Relaxed structures from a DFT study of the gas-phase ligand exchange MoO2F2 + Si2H6 → MoH(O)2F + SiH3SiH2F

They can include metastable forms and fragments. Learned potentials proposed many of the starting structures.

The products' complex (2 F, 6 H, 1 Mo, 2 O and 2 Si atoms, singlet), relaxed in ωB97X-D3(BJ):
13
pbc="F F F"
Mo -0.283 0.061 2.181
F -0.079 1.868 1.842
F -1.485 0.466 0.03
O 0.549 -0.993 1.183
O 0.258 -0.222 3.724
Si 1.351 0.186 -1.552
H 2.149 -1.052 -1.391
H 1.6 0.759 -2.902
H 1.724 1.19 -0.524
Si -0.928 -0.275 -1.337
H -1.849 -0.583 2.348
H -1.758 0.308 -2.419
H -1.25 -1.712 -1.186
